Relaxed structures: Fd-3m MgSc2S4(100) on Pm-3m SrTiO3(100)

1 cell of MgSc2S4(100) on 4 of SrTiO3(100), with [01-1] along [010]; the film is strained by +3.8% and +3.8% in the plane and −4.7% along its normal. The learned potential PET-MAD placed the film on the substrate, for up to three pairs of terminations. DFT then relaxed up to 6 Å on each side of the interface, with the rest of the substrate held and the rest of the film rigid, and the same atoms of each slab alone.

The interface (7 Mg, 60 O, 28 S, 14 Sc, 20 Sr and 20 Ti atoms), relaxed in r2SCAN+rVV10:
149
Lattice="7.804 0 0 0 7.804 0 0 0 51.2" pbc="T T F"
O 1.948 1.948 6.797
O 5.85 1.948 6.797
O 1.948 5.85 6.797
O 5.85 5.85 6.797
Sr 0.004 0.002 7.006
Sr 3.906 0.002 7.006
Sr 0.004 3.904 7.006
Sr 3.906 3.904 7.006
O 3.901 1.949 8.743
O 7.803 1.949 8.743
Ti 1.952 1.952 8.698
Ti 5.854 1.952 8.698
O 1.95 3.9 8.742
O 5.852 3.9 8.742
Ti 1.952 5.854 8.698
O 3.901 5.851 8.743
Ti 5.854 5.854 8.698
O 7.803 5.851 8.743
O 1.95 7.802 8.742
O 5.852 7.802 8.742
O 1.95 1.949 10.709
O 5.852 1.949 10.709
O 1.95 5.851 10.709
O 5.852 5.851 10.709
Sr 0.002 0.001 10.751
Sr 3.904 0.001 10.751
Sr 0.002 3.903 10.751
Sr 3.904 3.903 10.751
O 1.951 0 12.644
O 5.853 0 12.644
O 0 1.951 12.644
Ti 1.951 1.951 12.644
O 3.902 1.951 12.644
Ti 5.853 1.951 12.644
O 1.951 3.902 12.644
O 5.853 3.902 12.644
O 0 5.853 12.644
Ti 1.951 5.853 12.644
O 3.902 5.853 12.644
Ti 5.853 5.853 12.644
Sr 0 0 14.595
Sr 3.902 0 14.595
O 1.951 1.951 14.595
O 5.853 1.951 14.595
Sr 0 3.902 14.595
Sr 3.902 3.902 14.595
O 1.951 5.853 14.595
O 5.853 5.853 14.595
O 1.951 0 16.546
O 5.853 0 16.546
O 0 1.951 16.546
Ti 1.951 1.951 16.546
O 3.902 1.951 16.546
Ti 5.853 1.951 16.546
O 1.951 3.902 16.546
O 5.853 3.902 16.546
O 0 5.853 16.546
Ti 1.951 5.853 16.546
O 3.902 5.853 16.546
Ti 5.853 5.853 16.546
Sr 0 0 18.497
Sr 3.902 0 18.497
O 1.951 1.951 18.497
O 5.853 1.951 18.497
Sr 0 3.902 18.497
Sr 3.902 3.902 18.497
O 1.951 5.853 18.497
O 5.853 5.853 18.497
O 5.783 0.013 20.421
Ti 5.854 1.948 20.385
O 3.914 2.024 20.433
Ti 1.954 5.853 20.384
O 2.02 7.791 20.426
O 7.799 1.884 20.467
Ti 1.95 1.953 20.504
O 1.876 3.907 20.466
O 5.926 3.898 20.471
O 3.887 5.781 20.45
O 0.005 5.921 20.458
Ti 5.864 5.852 20.514
Sr 3.906 7.803 22.308
O 2.005 1.896 22.404
O 5.833 1.915 22.384
Sr 7.799 3.91 22.417
O 1.945 5.876 22.392
O 5.825 5.913 22.409
Sr 3.911 3.907 22.457
Sr 7.802 7.8 22.47
O 7.802 1.942 24.249
Ti 5.872 1.973 24.184
Ti 1.94 5.838 24.191
O 1.981 3.907 24.254
O 5.831 3.895 24.259
O 0.002 5.863 24.32
O 5.742 0.059 24.444
O 3.962 1.817 24.389
O 3.852 5.989 24.398
O 2.072 7.742 24.401
Ti 1.853 2.057 24.484
Ti 5.96 5.755 24.55
Sc 3.899 0.005 25.521
S 2.209 1.662 26.731
S 5.456 6.057 26.807
Mg 6.822 6.001 28.816
S 7.778 0.401 29.203
Sc 2.154 2.067 29.19
S 7.803 3.78 29.153
S 4.027 0.335 29.334
S 3.984 3.809 29.288
Sc 5.793 2.099 29.5
Mg 3.843 5.958 30.453
S 6.102 5.974 31.588
Sc 0.07 0.158 31.716
Sc 0.085 4.017 31.705
S 1.757 5.989 31.703
S 1.787 2.08 31.767
S 6.138 2.098 31.93
Mg 3.923 2.082 32.971
S 3.932 4.227 34.215
Sc 1.968 5.982 34.236
Sc 5.87 5.984 34.238
S 3.908 7.739 34.213
S 0.03 4.227 34.258
S 0.006 7.741 34.261
Mg 0.023 2.085 35.504
S 2.168 2.071 36.748
S 5.68 2.096 36.746
Sc 3.926 0.133 36.766
Sc 3.923 4.035 36.772
S 2.166 5.974 36.79
S 5.68 5.997 36.793
Mg 0.021 5.984 38.036
S 0.063 3.801 39.178
S 0.052 0.293 39.307
S 3.926 0.365 39.295
Sc 1.951 2.011 39.307
Sc 5.94 2.018 39.296
S 3.909 3.756 39.361
Mg 3.691 5.993 40.295
S 5.981 5.928 41.36
Sc 0.058 4.087 41.627
S 6.141 2.137 41.801
S 1.75 2.143 41.905
S 1.837 5.933 41.885
Sc 0.018 0.015 41.997
Mg 3.963 3.165 42.413
Sc 5.119 6.285 43.631
S 7.117 7.365 44.272
S 4.495 4.214 44.44

The strained slab of Fd-3m MgSc2S4(100) alone (7 Mg, 28 S and 14 Sc atoms), relaxed in r2SCAN+rVV10:
49
Lattice="7.804 0 0 0 7.804 0 0 0 32" pbc="T T F"
S 5.731 6.617 7.049
S 2.511 1.381 7.221
Sc 3.639 7.197 7.824
Mg 6.78 6.021 9.062
Sc 2.092 2.07 9.482
S 7.791 3.816 9.601
S 4.002 3.885 9.626
S 7.787 0.393 9.707
Sc 5.838 2.122 9.869
S 3.989 0.245 10.104
Mg 3.936 5.764 11.188
S 6.17 5.971 12.147
Sc 0.109 0.2 12.208
S 1.833 2.11 12.191
Sc 0.113 4.011 12.192
S 1.763 5.985 12.206
S 6.125 2.123 12.323
Mg 3.942 2.079 13.465
S 3.951 4.224 14.709
Sc 1.987 5.979 14.73
Sc 5.89 5.981 14.732
S 3.927 7.736 14.707
S 0.049 4.224 14.752
S 0.025 7.738 14.755
Mg 0.042 2.082 15.998
S 2.187 2.068 17.242
S 5.699 2.093 17.24
Sc 3.945 0.13 17.261
Sc 3.942 4.032 17.266
S 2.185 5.971 17.284
S 5.699 5.994 17.287
Mg 0.04 5.981 18.53
S 0.082 3.798 19.672
S 0.071 0.29 19.801
S 3.945 0.362 19.789
Sc 1.97 2.008 19.801
Sc 5.959 2.015 19.79
S 3.928 3.753 19.855
Mg 3.71 5.99 20.789
S 6.001 5.925 21.854
Sc 0.077 4.084 22.121
S 6.16 2.134 22.295
S 1.77 2.14 22.399
S 1.856 5.93 22.379
Sc 0.037 0.012 22.491
Mg 3.982 3.162 22.907
Sc 5.138 6.282 24.125
S 7.136 7.362 24.766
S 4.515 4.211 24.934

The interface (7 Mg, 60 O, 28 S, 14 Sc, 20 Sr and 20 Ti atoms), relaxed in r2SCAN+rVV10:
149
Lattice="7.804 0 0 0 7.804 0 0 0 51.2" pbc="T T F"
O 1.989 0.035 6.812
O 5.891 0.035 6.812
O 0.046 1.979 6.818
O 3.948 1.979 6.818
O 1.989 3.937 6.812
O 5.891 3.937 6.812
O 0.046 5.881 6.818
O 3.948 5.881 6.818
Ti 1.89 1.905 6.906
Ti 5.792 1.905 6.906
Ti 1.89 5.806 6.906
Ti 5.792 5.806 6.906
Sr 3.867 3.886 8.646
Sr 7.769 3.886 8.646
Sr 3.867 7.787 8.646
Sr 7.769 7.787 8.646
O 1.97 1.957 8.746
O 5.872 1.957 8.746
O 1.97 5.859 8.746
O 5.872 5.859 8.746
O 1.979 0.001 10.697
O 5.881 0.001 10.697
Ti 1.908 1.948 10.714
Ti 5.81 1.948 10.714
O 0.022 1.952 10.696
O 3.924 1.952 10.696
O 1.979 3.902 10.697
O 5.881 3.902 10.697
Ti 1.908 5.85 10.714
Ti 5.81 5.85 10.714
O 0.022 5.854 10.696
O 3.924 5.854 10.696
Sr 0 0 12.636
Sr 3.902 0 12.636
O 1.951 1.951 12.636
O 5.853 1.951 12.636
Sr 0 3.902 12.636
Sr 3.902 3.902 12.636
O 1.951 5.853 12.636
O 5.853 5.853 12.636
O 1.951 0 14.587
O 5.853 0 14.587
O 0 1.951 14.587
Ti 1.951 1.951 14.587
O 3.902 1.951 14.587
Ti 5.853 1.951 14.587
O 1.951 3.902 14.587
O 5.853 3.902 14.587
O 0 5.853 14.587
Ti 1.951 5.853 14.587
O 3.902 5.853 14.587
Ti 5.853 5.853 14.587
Sr 0 0 16.538
Sr 3.902 0 16.538
O 1.951 1.951 16.538
O 5.853 1.951 16.538
Sr 0 3.902 16.538
Sr 3.902 3.902 16.538
O 1.951 5.853 16.538
O 5.853 5.853 16.538
O 1.951 0 18.489
O 5.853 0 18.489
O 0 1.951 18.489
Ti 1.951 1.951 18.489
O 3.902 1.951 18.489
Ti 5.853 1.951 18.489
O 1.951 3.902 18.489
O 5.853 3.902 18.489
O 0 5.853 18.489
Ti 1.951 5.853 18.489
O 3.902 5.853 18.489
Ti 5.853 5.853 18.489
O 5.804 1.946 20.425
Sr 3.949 3.947 20.404
Sr 7.751 3.948 20.419
O 1.925 5.831 20.43
O 5.889 5.85 20.41
Sr 3.938 7.745 20.414
Sr 7.751 7.745 20.428
O 2.047 2.008 20.459
O 0.049 1.928 22.332
Ti 1.93 1.94 22.26
O 3.905 5.806 22.294
O 1.97 0.052 22.417
O 5.848 3.894 22.372
O 0.003 5.861 22.444
O 5.818 7.793 22.368
Ti 5.823 1.937 22.478
Ti 1.955 5.841 22.501
Ti 5.827 5.846 22.472
O 3.852 1.972 22.643
O 1.937 3.854 22.599
Sr 7.726 3.83 24.227
Sr 7.771 7.768 24.246
O 6.067 1.935 24.265
Sr 3.94 3.974 24.278
O 5.753 5.842 24.332
O 2.118 6.002 24.292
Sr 3.901 7.784 24.297
O 1.51 1.768 25.102
S 4.284 1.674 26.734
S 1.048 4.546 26.796
Sc 1.94 2.242 26.877
Mg 5.166 1.094 28.867
Sc 0.608 4.943 29.134
S 6.252 6.667 29.167
S 6.294 3.267 29.267
S 2.509 6.731 29.256
S 2.443 3.097 29.501
Sc 4.284 4.935 29.475
Mg 2.358 0.922 30.671
S 4.621 1.037 31.661
Sc 6.374 6.865 31.746
S 0.222 1.035 31.769
Sc 6.393 3.055 31.772
S 0.296 4.973 31.791
S 4.601 4.957 31.915
Mg 2.409 4.938 33.026
Sc 0.454 1.035 34.291
Sc 4.356 1.036 34.294
S 2.394 2.792 34.268
S 6.296 2.793 34.316
S 2.418 7.083 34.27
S 6.319 7.083 34.313
Mg 6.313 4.941 35.559
S 0.652 1.026 36.845
S 4.166 1.049 36.848
Sc 2.411 2.989 36.822
S 0.653 4.927 36.803
S 4.165 4.952 36.801
Sc 2.409 6.891 36.827
Mg 6.311 1.036 38.091
S 6.353 6.657 39.233
S 6.342 3.149 39.362
S 2.412 3.221 39.35
Sc 0.436 4.868 39.363
Sc 4.426 4.874 39.351
S 2.395 6.612 39.416
Mg 2.176 1.046 40.351
S 4.467 0.98 41.415
Sc 6.347 6.943 41.682
S 0.323 0.985 41.94
S 4.627 4.993 41.856
S 0.236 5 41.96
Sc 6.308 2.871 42.052
Mg 2.448 6.021 42.468
Sc 3.605 1.337 43.686
S 5.603 2.418 44.327
S 2.981 7.071 44.495
